Relaxed point defects in Sc4Hf3O12 (P-1)

Each is one defect in a periodic cell, named by the atoms that it adds and removes. Nearby atoms may have rearranged, and its site needn't be the most stable one. Unless it was free, the lattice is the bulk crystal's, which may come from another functional.

Bi in place of one Hf atom (BiHf17O72Sc24, atomic moments summing to 0.9 μB), loosely relaxed in r2SCAN:
114
Lattice="-7.1892 6.068 -0.0024 1.984 2.3596 -11.8184 -4.0895 -12.127 0.0025" pbc="T T T"
O -2.863 -8.799 -11.399
O -3.894 -2.727 -11.408
O -7.847 -1.287 -11.394
O -1.681 -1.285 -11.384
O -4.902 3.336 -11.385
O -2.718 4.794 -11.394
Sc -5.787 -1.884 -11.176
Sc 0.387 -1.894 -11.17
Sc -0.673 4.176 -11.19
O -5.927 -4.486 -10.765
O -6.939 1.615 -10.774
O -0.789 1.571 -10.754
Hf -3.875 -4.762 -10.701
Hf -4.892 1.299 -10.709
Hf 1.263 1.276 -10.705
O -3.497 -6.612 -9.942
O -4.481 -0.542 -9.941
O -5.493 5.519 -9.935
Sc -1.767 -7.824 -9.73
Sc -2.734 -1.74 -9.697
Sc -3.737 4.307 -9.686
O -8.611 -3.849 -9.475
O -2.457 -3.837 -9.475
O -3.498 2.198 -9.442
O -6.359 -2.277 -9.194
O -0.233 -2.251 -9.201
O -1.325 3.789 -9.22
Hf -6.692 -4.242 -8.881
Hf -7.72 1.83 -8.891
Hf -1.565 1.794 -8.873
O -8.015 -0.21 -8.633
O -6.946 -6.286 -8.466
O -4.715 -4.717 -8.454
O -1.891 -0.217 -8.476
O -5.76 1.323 -8.41
O 0.404 1.294 -8.421
Sc -4.56 -6.822 -8.079
Sc -5.485 -0.775 -8.067
Sc -6.52 5.282 -8.05
O -2.79 -8.07 -7.828
O -3.718 -1.93 -7.783
O -4.727 4.14 -7.783
O -7.453 -4.139 -6.963
O -1.309 -4.047 -6.983
Sc -9.6 -3.856 -7.007
Sc -3.441 -3.81 -7.026
O -2.323 1.963 -6.953
Sc -4.458 2.239 -7.028
Hf -7.636 -6.658 -6.564
Bi -8.686 -0.623 -6.573
Hf -2.505 -0.625 -6.562
O -5.634 -7.37 -6.359
O -3.47 -5.846 -6.369
O -6.566 -1.374 -6.358
O -0.48 -1.314 -6.373
O -4.364 0.194 -6.35
O -5.418 6.245 -6.333
O -3.902 -9.973 -5.459
O -5.916 2.196 -5.484
O -4.894 -3.886 -5.449
O -8.798 -2.527 -5.394
O -2.645 -2.389 -5.433
O -3.684 3.697 -5.43
Hf -1.662 2.981 -5.256
Hf -6.765 -3.157 -5.215
Hf -0.612 -3.122 -5.239
O -6.969 -5.59 -4.865
O -1.854 0.4 -4.864
Sc -5.809 0.127 -4.8
Sc 0.279 0.116 -4.788
O -7.915 0.549 -4.828
Sc -4.85 -5.927 -4.742
O -4.54 -7.829 -4.039
O -5.565 -1.767 -4.021
O -6.614 4.293 -4.035
Sc -3.769 -2.924 -3.753
Sc -4.829 3.146 -3.769
Sc -2.796 -9.003 -3.747
O -9.698 -5.019 -3.379
O -3.524 -5.025 -3.392
O -4.574 1.049 -3.394
O -7.37 -3.497 -3.284
O -1.281 -3.469 -3.32
O -2.286 2.579 -3.344
Hf -7.731 -5.503 -2.927
Hf -1.563 -5.499 -2.907
Hf -2.601 0.561 -2.943
O -8.008 -7.495 -2.626
O -9.071 -1.42 -2.643
O -2.893 -1.423 -2.613
O -5.784 -5.915 -2.394
O -0.675 0.152 -2.38
O -6.834 0.146 -2.336
Sc -5.532 -8.018 -2.125
Sc -6.53 -1.955 -2.114
Sc -7.596 4.116 -2.13
O -3.789 -9.219 -1.871
O -4.79 -3.155 -1.875
O -5.844 2.913 -1.887
O -8.499 -5.293 -1.051
Hf -10.552 -4.995 -1.122
Hf -4.395 -4.995 -1.11
O -3.379 0.782 -1.059
Hf -5.43 1.079 -1.112
O -2.34 -5.279 -1.049
Sc -8.635 -7.866 -0.644
Sc -9.667 -1.805 -0.642
Sc -3.504 -1.812 -0.635
O -6.58 -8.477 -0.438
O -4.376 -7.031 -0.428
O -7.616 -2.413 -0.431
O -1.449 -2.427 -0.428
O -5.401 -0.97 -0.42
O -6.448 5.099 -0.44

Bi in place of one Hf atom (BiHf17O72Sc24, charge -3), loosely relaxed in r2SCAN:
114
Lattice="-7.1892 6.068 -0.0024 1.984 2.3596 -11.8184 -4.0895 -12.127 0.0025" pbc="T T T"
O -2.863 -8.807 -11.43
O -7.873 -1.256 -11.367
O -4.98 3.313 -11.442
O -2.759 4.751 -11.38
O -3.923 -2.725 -11.291
O -1.717 -1.25 -11.349
Sc 0.292 -1.959 -11.241
Sc -5.816 -1.874 -11.175
Sc -0.673 4.118 -11.18
O -5.979 -4.479 -10.82
Hf 1.271 1.278 -10.774
O -0.775 1.604 -10.756
Hf -3.906 -4.787 -10.688
Hf -4.905 1.282 -10.652
O -6.945 1.542 -10.703
O -5.517 5.537 -9.959
O -3.395 -6.625 -9.929
O -4.533 -0.541 -9.862
Sc -2.791 -1.74 -9.684
Sc -3.826 4.326 -9.711
Sc -8.833 -1.74 -9.638
O -8.645 -3.877 -9.478
O -2.483 -3.859 -9.43
O -3.502 2.244 -9.417
O -6.496 -2.27 -9.196
O -0.208 -2.27 -9.237
O -1.214 3.775 -9.198
Hf -6.713 -4.286 -8.928
Hf -1.557 1.807 -8.857
Hf -0.55 -4.268 -8.84
O -6.985 -6.313 -8.547
O -4.741 -4.739 -8.534
O -1.914 -0.21 -8.497
O 0.377 1.279 -8.361
O -5.763 1.352 -8.388
O -8.024 -0.192 -8.346
Sc -4.398 -6.836 -8.098
Sc -6.54 5.274 -8.068
Sc -5.586 -0.762 -8.01
O -3.784 -1.904 -7.807
O -4.747 4.169 -7.777
O -2.651 -8.085 -7.738
Sc -3.392 -3.783 -7.153
O -1.307 -3.731 -7.069
O -7.413 -4.283 -6.986
Sc -9.578 -3.905 -6.988
O -2.337 1.989 -6.955
Sc -4.461 2.273 -7.034
Hf -7.575 -6.591 -6.584
O -3.233 -5.818 -6.603
Hf -2.543 -0.586 -6.568
O -5.533 -7.351 -6.417
O -6.647 -1.5 -6.381
O -0.481 -1.192 -6.367
Hf -8.668 -0.814 -6.384
O -4.41 0.207 -6.364
O -5.38 6.243 -6.287
O -4.8 -3.968 -5.607
O -3.907 -9.913 -5.476
O -2.695 -2.286 -5.483
O -5.846 2.327 -5.495
O -8.704 -2.653 -5.404
O -3.627 3.773 -5.429
Hf -0.576 -3.047 -5.308
O -7.725 0.659 -5.251
Hf -6.653 -3.282 -5.234
Hf -1.682 3.006 -5.236
Sc -4.533 -5.979 -4.94
O -6.892 -5.63 -4.852
O -1.865 0.47 -4.875
Sc 0.285 0.173 -4.763
Sc -5.801 0.102 -4.744
O -5.494 -1.853 -4.12
O -4.677 -7.801 -3.984
O -6.587 4.352 -4.033
Sc -2.847 -8.853 -3.767
Sc -4.821 3.166 -3.799
Sc -3.72 -2.892 -3.746
O -1.413 -3.321 -3.514
O -4.494 1.112 -3.514
O -9.686 -4.945 -3.391
Bi -1.769 -5.766 -3.282
O -7.149 -3.604 -3.299
O -2.313 2.598 -3.324
O -3.896 -4.908 -3.247
Hf -2.604 0.593 -2.951
Hf -7.729 -5.514 -2.947
O -8.06 -7.513 -2.589
O -2.906 -1.376 -2.589
O -6.558 -0.018 -2.548
O -8.84 -1.788 -2.434
O -0.665 0.16 -2.425
Sc -0.48 -1.986 -2.212
Sc -5.612 -8.012 -2.066
O -5.963 -5.972 -2.094
Sc -6.579 -2.014 -2.112
O -3.869 -9.2 -1.876
O -5.911 2.855 -1.92
O -4.784 -3.065 -1.784
Hf -10.563 -4.946 -1.156
O -8.535 -5.198 -1.073
Hf -4.473 -4.974 -1.099
O -3.43 0.791 -1.081
Hf -5.499 1.009 -1.15
O -2.541 -5.489 -0.93
Sc -8.693 -7.947 -0.645
Sc -3.543 -1.795 -0.627
Sc -9.691 -1.749 -0.585
O -1.478 -2.453 -0.467
O -6.461 5.097 -0.475
O -6.641 -8.546 -0.385
O -4.462 -7.098 -0.356
O -7.555 -2.426 -0.326
O -5.401 -0.94 -0.307

Bi in place of one Hf atom (BiHf35O144Sc48, charge -1), relaxed in r2SCAN:
228
Lattice="-0.9508 -8.4246 11.82 8.2224 -12.133 0.004 9.2947 3.6995 11.8183" pbc="T T T"
O 7.451 -11.167 0.411
O 2.475 -3.644 0.425
O 4.372 -6.832 1.043
O 6.804 -8.984 1.868
Sc 8.546 -10.18 2.096
O 8.91 -12.289 2.349
O 3.905 -4.623 2.619
Hf 3.619 -6.61 2.943
Hf 2.607 -0.567 2.938
O 5.593 -7.074 3.326
O 2.287 -2.591 3.327
Sc 5.768 -9.202 3.75
Sc 4.824 -3.14 3.763
O 7.491 -10.463 3.958
O 6.586 -4.308 4.035
Sc 7.928 -12.279 4.804
O 8.994 -6.435 4.835
Sc 6.847 -6.195 4.8
O 10.09 -12.607 4.86
O 2.869 -6.435 4.869
Bi 8.811 -9.021 5.248
Hf 1.654 -2.942 5.247
O 4.653 -9.798 5.432
O 6.738 -8.196 5.424
O 3.679 -3.652 5.445
O 8.004 -14.314 5.484
O 11.024 -9.838 5.476
O 5.954 -2.189 5.482
O 6.408 -12.342 6.346
O 8.733 -11.052 6.426
O 5.385 -6.216 6.385
O 7.67 -4.782 6.389
O 1.508 -4.719 6.391
O 4.414 -0.205 6.362
Hf 10.76 -11.573 6.589
Hf 4.559 -11.538 6.566
Hf 9.708 -5.538 6.604
Hf 3.537 -5.418 6.576
O 3.329 -8.034 6.947
Sc 6.519 -14.363 7.033
Sc 5.45 -8.291 7.034
Sc 11.719 -8.313 6.981
Sc 4.474 -2.231 7.035
O 2.336 -1.933 6.964
O 9.68 -7.782 7.068
O 6.818 -16.253 7.788
O 5.761 -10.2 7.767
O 11.961 -10.19 7.827
O 4.738 -4.11 7.804
Sc 7.528 -11.375 8.052
Sc 0.378 -5.278 8.063
Sc 6.54 -5.301 8.072
Sc 5.507 0.778 8.067
O 7.819 -13.453 8.427
O 0.625 -7.376 8.43
O 6.788 -7.403 8.415
O 12.932 -7.396 8.417
O 5.747 -1.315 8.44
O 3.93 -11.922 8.483
O 10.182 -11.94 8.545
O 2.905 -5.851 8.481
O 8.986 -5.805 8.536
O 8.036 0.211 8.473
Hf 9.791 -13.933 8.891
Hf 2.591 -7.875 8.874
Hf 8.765 -7.855 8.915
Hf 7.713 -1.808 8.877
O 9.508 -15.933 9.22
O 2.303 -9.868 9.188
O 8.44 -9.852 9.153
O 14.646 -9.867 9.208
O 7.386 -3.777 9.212
O 5.551 -14.343 9.444
O 4.52 -8.278 9.444
O 9.641 -2.223 9.447
O 3.492 -2.216 9.476
O 10.65 -8.3 9.568
Sc 5.83 -16.447 9.698
Sc 4.787 -10.388 9.685
Sc 10.985 -10.393 9.717
Sc 3.755 -4.317 9.702
Sc 9.917 -4.322 9.699
O 7.575 -17.649 9.938
O 6.532 -11.587 9.938
O 5.507 -5.53 9.944
O 11.664 -5.536 9.934
O 12.737 -11.581 9.964
Hf 6.95 -13.426 10.704
Hf -0.225 -7.359 10.696
Hf 5.918 -7.365 10.71
Hf 12.07 -7.364 10.733
Hf 4.902 -1.293 10.714
Hf 11.039 -1.299 10.703
O 8.998 -13.707 10.76
O 1.828 -7.669 10.761
O 7.973 -7.657 10.785
O 14.125 -7.655 10.758
O 6.953 -1.573 10.767
Sc 8.874 -16.308 11.194
Sc 1.686 -10.237 11.172
Sc 7.847 -10.24 11.165
Sc 14.011 -10.244 11.192
Sc 6.807 -4.179 11.187
Sc 12.957 -4.178 11.168
O 6.971 -15.466 11.391
O 3.743 -10.859 11.377
O 9.897 -10.854 11.392
O 5.942 -9.407 11.384
O 12.12 -9.411 11.437
O 2.71 -4.789 11.404
O 8.866 -4.794 11.397
O 4.916 -3.336 11.405
O 11.061 -3.34 11.392
O 7.841 1.277 11.391
O 8.716 -18.165 12.234
O 5.471 -13.522 12.232
O 7.676 -12.067 12.244
O 4.454 -7.465 12.244
O 9.577 -1.4 12.242
O 11.66 -13.517 12.255
O 13.857 -12.073 12.27
O 10.617 -7.465 12.291
O 6.655 -6.01 12.256
O 12.795 -6 12.254
Sc 3.58 -12.684 12.456
Sc 9.741 -12.697 12.462
Sc 2.555 -6.625 12.464
Sc 8.715 -6.623 12.479
Sc 14.844 -6.622 12.454
Sc 7.684 -0.554 12.466
Hf 5.477 -15.554 12.938
Hf 11.668 -15.562 12.945
O 9.633 -15.217 12.853
Hf 4.477 -9.511 12.928
Hf 10.625 -9.516 12.949
Hf 16.791 -9.509 12.939
O 2.43 -9.231 12.872
O 8.572 -9.221 12.884
O 14.738 -9.21 12.888
Hf 9.596 -3.44 12.935
O 7.546 -3.141 12.881
O 11.039 -11.351 13.708
O 4.883 -11.346 13.695
O 3.874 -5.27 13.701
O 10.016 -5.274 13.713
O 8.983 0.785 13.697
Sc 6.641 -12.542 13.942
Sc 5.612 -6.482 13.948
Sc 10.731 -0.412 13.946
Sc 12.79 -12.537 13.951
Sc 11.785 -6.499 13.965
O 6.906 -14.636 14.15
O 13.062 -14.644 14.213
O 5.878 -8.591 14.175
O 12.017 -8.614 14.222
O 10.989 -2.514 14.187
O 9.104 -13.043 14.426
O 2.01 -7.028 14.444
O 8.09 -7.003 14.45
O 14.156 -7.004 14.417
O 7.069 -0.931 14.446
Hf 8.829 -15.056 14.743
Hf 7.796 -8.998 14.769
Hf 13.96 -9 14.77
Hf 6.777 -2.918 14.769
O 8.549 -17.07 14.919
O 10.799 -15.544 15.219
O 7.471 -11.014 15.176
O 13.64 -11.016 15.16
O 3.629 -9.486 15.22
O 9.758 -9.496 15.228
O 15.927 -9.506 15.209
O 6.471 -4.942 15.16
O 12.62 -4.937 15.187
O 8.744 -3.405 15.222
Sc 11.078 -17.653 15.576
Sc 10.01 -11.588 15.592
Sc 16.188 -11.576 15.588
Sc 8.991 -5.501 15.581
O 11.807 -12.725 15.858
O 4.648 -6.675 15.855
O 10.767 -6.681 15.858
O 9.749 -0.594 15.859
Sc 12.111 -14.618 16.589
Sc 4.912 -8.571 16.622
Sc 11.054 -8.584 16.609
Sc 10.032 -2.484 16.62
O 14.258 -14.88 16.688
O 13.187 -8.873 16.69
O 7.041 -8.815 16.684
Hf 6.857 -11.447 17.087
Hf 13.006 -11.402 17.074
Hf 5.836 -5.353 17.068
Hf 11.952 -5.373 17.083
O 12.219 -16.652 17.264
O 8.882 -12.123 17.266
O 15.045 -12.093 17.263
O 11.14 -10.618 17.302
O 7.861 -6.041 17.261
O 10.105 -4.538 17.293
O 10.67 -14.644 18.128
O 12.896 -13.167 18.204
O 9.569 -8.635 18.166
O 5.693 -7.11 18.208
O 11.813 -7.149 18.202
O 8.555 -2.546 18.173
Hf 14.915 -13.868 18.387
Hf 7.722 -7.815 18.384
Sc 9.649 -10.69 18.838
O 7.518 -10.396 18.773
O 13.673 -10.394 18.779
O 6.496 -4.321 18.77
Sc 8.627 -4.591 18.853
O 9.936 -12.587 19.609
O 8.922 -6.49 19.6
Sc 11.736 -13.724 19.862
Sc 10.69 -7.672 19.878
O 10.944 -9.763 20.235
O 14.273 -14.281 20.296
Hf 13.955 -16.3 20.695
Hf 12.913 -10.243 20.691
O 12.622 -12.228 21.007
O 7.664 -4.571 21.254
Sc 7.922 -6.677 21.507
O 9.675 -7.887 21.754
O 12.138 -10.013 22.573
O 14.055 -13.209 23.195
O 9.081 -5.696 23.202

Pd in place of one Sc atom (Hf18O72PdSc23, charge -1), loosely relaxed in r2SCAN:
114
Lattice="-7.1892 6.068 -0.0024 1.984 2.3596 -11.8184 -4.0895 -12.127 0.0025" pbc="T T T"
O -2.873 -8.808 -11.448
O -7.843 -1.268 -11.415
O -1.668 -1.273 -11.376
O -4.919 3.323 -11.388
O -2.724 4.777 -11.394
O -3.854 -2.718 -11.348
Sc -5.77 -1.896 -11.175
Sc 0.379 -1.886 -11.176
Sc -0.659 4.162 -11.19
O -5.872 -4.469 -10.782
O -6.941 1.571 -10.753
Hf -3.847 -4.78 -10.677
Hf -4.889 1.292 -10.702
Hf 1.261 1.293 -10.733
O -0.814 1.579 -10.746
O -3.416 -6.632 -9.958
O -5.536 5.508 -9.967
O -4.465 -0.536 -9.92
Sc -1.668 -7.845 -9.726
O -8.505 -3.85 -9.68
Sc -2.707 -1.742 -9.681
Sc -3.785 4.325 -9.697
O -2.434 -3.849 -9.435
O -3.488 2.219 -9.425
O -0.246 -2.261 -9.189
O -6.408 -2.249 -9.203
O -1.28 3.815 -9.203
Hf -6.686 -4.259 -8.899
Hf -7.703 1.808 -8.862
Hf -1.558 1.839 -8.844
O -7.046 -6.268 -8.563
O -4.668 -4.769 -8.493
O -8.037 -0.223 -8.459
O 0.468 1.354 -8.545
O -1.852 -0.185 -8.436
O -5.74 1.334 -8.416
Sc -4.45 -6.835 -8.086
Sc -5.491 -0.77 -8.057
Sc -6.539 5.333 -8.058
O -2.701 -8.016 -7.838
O -3.72 -1.964 -7.791
O -4.771 4.195 -7.77
O -1.256 -4.08 -6.952
Sc -3.391 -3.86 -7.045
Pd -9.79 -3.774 -7.046
Sc -4.451 2.293 -7.02
O -7.118 -4.305 -6.931
O -2.311 2.054 -6.916
Hf -7.66 -6.482 -6.605
Hf -8.661 -0.723 -6.577
Hf -2.535 -0.676 -6.552
O -5.635 -7.249 -6.403
O -3.304 -5.895 -6.367
O -6.64 -1.386 -6.391
O -0.468 -1.307 -6.37
O -4.382 0.187 -6.379
O -5.478 6.382 -6.338
O -4.851 -3.875 -5.453
O -8.842 -2.542 -5.522
O -2.635 -2.443 -5.457
O -5.928 2.158 -5.473
O -3.741 3.807 -5.438
Hf -6.761 -3.172 -5.261
Hf -0.581 -3.068 -5.262
Hf -1.719 3.148 -5.236
O -4.147 -10.019 -5.027
O -8.001 0.307 -4.878
Sc -4.804 -5.887 -4.832
O -6.946 -5.613 -4.806
Sc -5.859 0.102 -4.811
O -1.953 0.222 -4.835
Sc 0.224 0.136 -4.72
O -4.595 -7.73 -4.009
O -5.56 -1.779 -4.042
O -6.586 4.289 -4.029
Sc -2.824 -9.047 -3.761
Sc -3.775 -2.93 -3.756
Sc -4.778 3.139 -3.754
O -3.544 -5.018 -3.38
O -1.239 -3.514 -3.369
O -4.604 1.015 -3.391
O -2.413 2.607 -3.369
O -9.684 -5.04 -3.312
O -7.41 -3.473 -3.331
Hf -1.577 -5.534 -2.958
Hf -2.625 0.557 -2.959
Hf -7.715 -5.492 -2.905
O -8.001 -7.481 -2.587
O -9.087 -1.444 -2.641
O -2.894 -1.44 -2.611
O -6.851 0.134 -2.352
O -0.681 0.156 -2.43
O -5.818 -5.889 -2.275
Sc -5.557 -7.995 -2.109
Sc -6.549 -1.962 -2.134
Sc -7.582 4.104 -2.148
O -3.822 -9.219 -1.892
O -4.803 -3.152 -1.871
O -5.832 2.899 -1.892
Hf -10.546 -4.996 -1.15
O -2.331 -5.293 -1.058
Hf -4.387 -4.987 -1.091
O -3.391 0.757 -1.057
Hf -5.436 1.067 -1.12
O -8.49 -5.273 -1.025
Sc -8.632 -7.87 -0.628
Sc -9.668 -1.803 -0.649
Sc -3.509 -1.793 -0.637
O -6.452 5.09 -0.513
O -6.573 -8.502 -0.423
O -4.365 -7.031 -0.412
O -7.6 -2.42 -0.431
O -1.456 -2.418 -0.449
O -5.411 -0.971 -0.418

Pd in place of one Sc atom (Hf18O72PdSc23, charge +3), loosely relaxed in r2SCAN:
114
Lattice="-7.1892 6.068 -0.0024 1.984 2.3596 -11.8184 -4.0895 -12.127 0.0025" pbc="T T T"
O -2.698 -8.791 -11.356
O -3.834 -2.773 -11.418
O -1.628 -1.31 -11.436
O -2.681 4.734 -11.378
O -4.925 3.303 -11.337
Sc -5.616 -1.917 -11.239
Sc -0.613 4.114 -11.17
Sc 0.437 -1.81 -11.119
O -5.894 -4.471 -10.754
O -0.736 1.658 -10.757
Hf 1.288 1.288 -10.665
Hf -3.856 -4.798 -10.635
Hf -4.895 1.3 -10.638
O -7.038 1.376 -10.646
O -4.455 -0.583 -10.007
O -3.442 -6.639 -9.907
O -5.469 5.521 -9.917
Sc -2.671 -1.757 -9.7
Sc -3.697 4.304 -9.652
Sc -1.731 -7.83 -9.579
O -2.43 -3.855 -9.462
O -8.644 -3.877 -9.351
O -6.585 -2.178 -9.432
O -3.491 2.197 -9.401
O -0.226 -2.278 -9.184
O -1.298 3.798 -9.188
Hf -6.692 -4.243 -8.879
Hf -1.551 1.797 -8.856
Hf -0.564 -4.255 -8.786
O -4.698 -4.711 -8.458
O -1.9 -0.223 -8.501
O -5.746 1.298 -8.476
O -6.954 -6.253 -8.45
O -8.084 -0.215 -8.45
O 0.4 1.278 -8.408
Sc -5.523 -0.792 -8.106
Sc -4.521 -6.827 -8.038
Sc -6.489 5.282 -8.036
O -2.697 -8.024 -7.789
O -3.751 -1.957 -7.818
O -4.715 4.133 -7.77
Sc -4.445 2.226 -7.05
O -7.407 -4.076 -6.958
Sc -9.562 -3.865 -7.043
Sc -3.452 -3.824 -6.976
O -2.32 1.938 -6.951
O -1.316 -4.152 -6.887
Hf -8.701 -0.622 -6.55
Hf -2.534 -0.602 -6.591
Hf -7.621 -6.693 -6.534
O -6.642 -1.349 -6.433
O -0.484 -1.287 -6.377
O -4.396 0.181 -6.406
O -5.603 -7.38 -6.333
O -3.369 -5.891 -6.317
O -5.389 6.253 -6.326
O -3.87 -9.963 -5.459
O -2.655 -2.37 -5.454
O -5.958 2.168 -5.503
O -4.906 -3.912 -5.426
O -8.82 -2.41 -5.44
O -3.673 3.656 -5.423
Hf -0.591 -3.033 -5.27
Hf -6.768 -3.081 -5.248
Hf -1.658 2.937 -5.233
Sc -5.833 0.12 -4.864
O -1.854 0.429 -4.884
O -6.983 -5.635 -4.835
Sc 0.277 0.119 -4.799
O -7.974 0.293 -4.843
Sc -4.834 -5.949 -4.747
O -4.58 -7.861 -3.973
O -5.575 -1.757 -4.05
O -6.565 4.296 -4.036
Sc -2.766 -9.008 -3.827
Sc -3.797 -2.906 -3.767
Sc -4.808 3.121 -3.757
O -1.235 -3.513 -3.378
O -4.581 1.013 -3.434
O -9.748 -5.003 -3.32
O -3.528 -4.979 -3.269
O -7.475 -3.429 -3.326
O -2.291 2.551 -3.306
Hf -2.64 0.529 -2.97
Hf -8.713 0.558 -3.003
Hf -7.735 -5.451 -2.933
O -9.317 -1.391 -2.684
O -7.942 -7.48 -2.566
O -2.887 -1.462 -2.615
O -5.83 -5.823 -2.358
O -0.68 0.048 -2.43
O -6.856 0.116 -2.317
Sc -5.702 -7.932 -2.147
Sc -6.494 -1.951 -2.127
Sc -7.59 4.03 -2.143
O -4.823 -3.113 -1.871
O -5.816 2.876 -1.879
O -4.029 -9.34 -1.68
Hf -10.566 -5.21 -1.22
Hf -4.337 -4.956 -1.172
O -3.371 0.745 -1.068
Hf -5.436 1.039 -1.077
O -2.183 -5.407 -0.969
O -8.531 -5.204 -1.011
Pd -9.545 -1.37 -0.686
Sc -8.596 -7.949 -0.595
Sc -3.489 -1.767 -0.631
O -3.148 -9.226 -0.47
O -4.298 -6.948 -0.547
O -7.713 -2.296 -0.461
O -6.534 -8.471 -0.375
O -1.436 -2.41 -0.413
O -5.403 -0.986 -0.373
O -6.413 5.036 -0.426

Pd in place of one Sc atom (Hf18O72PdSc23, charge -3), loosely relaxed in r2SCAN:
114
Lattice="-7.1892 6.068 -0.0024 1.984 2.3596 -11.8184 -4.0895 -12.127 0.0025" pbc="T T T"
O -2.848 -8.82 -11.447
O -7.828 -1.282 -11.388
O -1.682 -1.252 -11.366
O -4.92 3.307 -11.43
O -2.715 4.765 -11.416
O -3.862 -2.732 -11.345
Sc -5.768 -1.9 -11.156
Sc 0.394 -1.877 -11.166
Sc -0.656 4.102 -11.19
O -5.874 -4.509 -10.762
O -6.934 1.603 -10.764
O -0.847 1.7 -10.822
Hf -3.849 -4.815 -10.677
Hf -4.87 1.302 -10.696
Hf 1.248 1.282 -10.736
O -3.396 -6.655 -9.966
O -5.48 5.459 -10.03
O -4.478 -0.543 -9.92
O -8.5 -3.861 -9.674
Sc -8.829 -1.802 -9.654
Sc -2.722 -1.746 -9.675
Sc -3.75 4.307 -9.7
O -2.424 -3.865 -9.471
O -3.445 2.207 -9.491
O -6.383 -2.279 -9.19
O -0.246 -2.248 -9.19
O -1.302 3.842 -9.209
Hf -6.706 -4.284 -8.866
Hf -7.705 1.819 -8.87
O 0.473 1.211 -8.797
Hf -1.506 1.839 -8.803
O -7.096 -6.259 -8.558
O -4.671 -4.805 -8.469
O -7.908 -0.212 -8.475
O -1.91 -0.179 -8.455
O -5.72 1.358 -8.448
Sc -4.344 -6.91 -8.054
Sc -5.534 -0.752 -8.06
Sc -6.494 5.317 -8.034
O -2.59 -7.927 -7.801
O -3.724 -1.976 -7.794
O -4.74 4.139 -7.815
O -1.299 -4.107 -6.977
Sc -3.442 -3.859 -7.017
Sc -4.491 2.286 -7.013
Pd -3.601 -10.107 -6.922
O -7.241 -4.26 -6.917
O -2.47 2.01 -6.919
Hf -7.648 -6.497 -6.587
Hf -8.66 -0.684 -6.569
Hf -2.533 -0.67 -6.568
O -5.62 -7.249 -6.405
O -6.634 -1.355 -6.385
O -0.508 -1.41 -6.416
O -4.41 0.153 -6.368
O -3.309 -5.866 -6.313
O -5.424 6.094 -6.219
O -5.931 2.177 -5.476
O -4.897 -3.859 -5.448
O -2.66 -2.452 -5.438
O -3.695 3.791 -5.423
Hf -6.842 -3.137 -5.262
O -8.754 -2.273 -5.291
Hf -1.673 3.122 -5.323
Hf -0.629 -3.142 -5.241
O -4.045 -9.989 -4.942
O -1.905 0.232 -4.865
O -7.982 0.491 -4.878
Sc -4.814 -5.89 -4.818
O -6.94 -5.615 -4.796
Sc -5.862 0.115 -4.809
Sc 0.276 0.094 -4.799
O -4.567 -7.721 -4.009
O -5.611 -1.773 -4.027
O -6.624 4.261 -4.032
Sc -3.823 -2.923 -3.757
Sc -4.787 3.148 -3.786
Sc -2.719 -9.018 -3.712
O -3.55 -5.014 -3.379
O -4.586 1.039 -3.435
O -2.339 2.592 -3.404
O -9.682 -5.083 -3.277
O -7.449 -3.494 -3.3
O -1.278 -3.482 -3.31
Hf -2.601 0.57 -2.99
Hf -7.717 -5.517 -2.9
Hf -1.583 -5.502 -2.945
O -7.995 -7.508 -2.593
O -9.039 -1.412 -2.553
O -2.956 -1.417 -2.629
O -0.7 0.148 -2.379
O -6.84 0.155 -2.384
O -5.813 -5.906 -2.271
Sc -5.533 -8.022 -2.14
Sc -6.586 -1.951 -2.129
Sc -7.57 4.117 -2.14
O -3.786 -9.217 -1.871
O -4.835 -3.166 -1.871
O -5.835 2.896 -1.908
O -2.338 -5.231 -1.061
Hf -10.531 -5.007 -1.137
Hf -4.396 -4.983 -1.08
O -3.395 0.808 -1.113
Hf -5.434 1.072 -1.137
O -8.467 -5.286 -1.008
Sc -8.614 -7.89 -0.623
Sc -9.671 -1.825 -0.605
Sc -3.515 -1.777 -0.642
O -1.474 -2.397 -0.45
O -5.417 -0.97 -0.454
O -6.421 5.079 -0.522
O -6.554 -8.515 -0.435
O -4.353 -7.028 -0.41
O -7.597 -2.429 -0.41
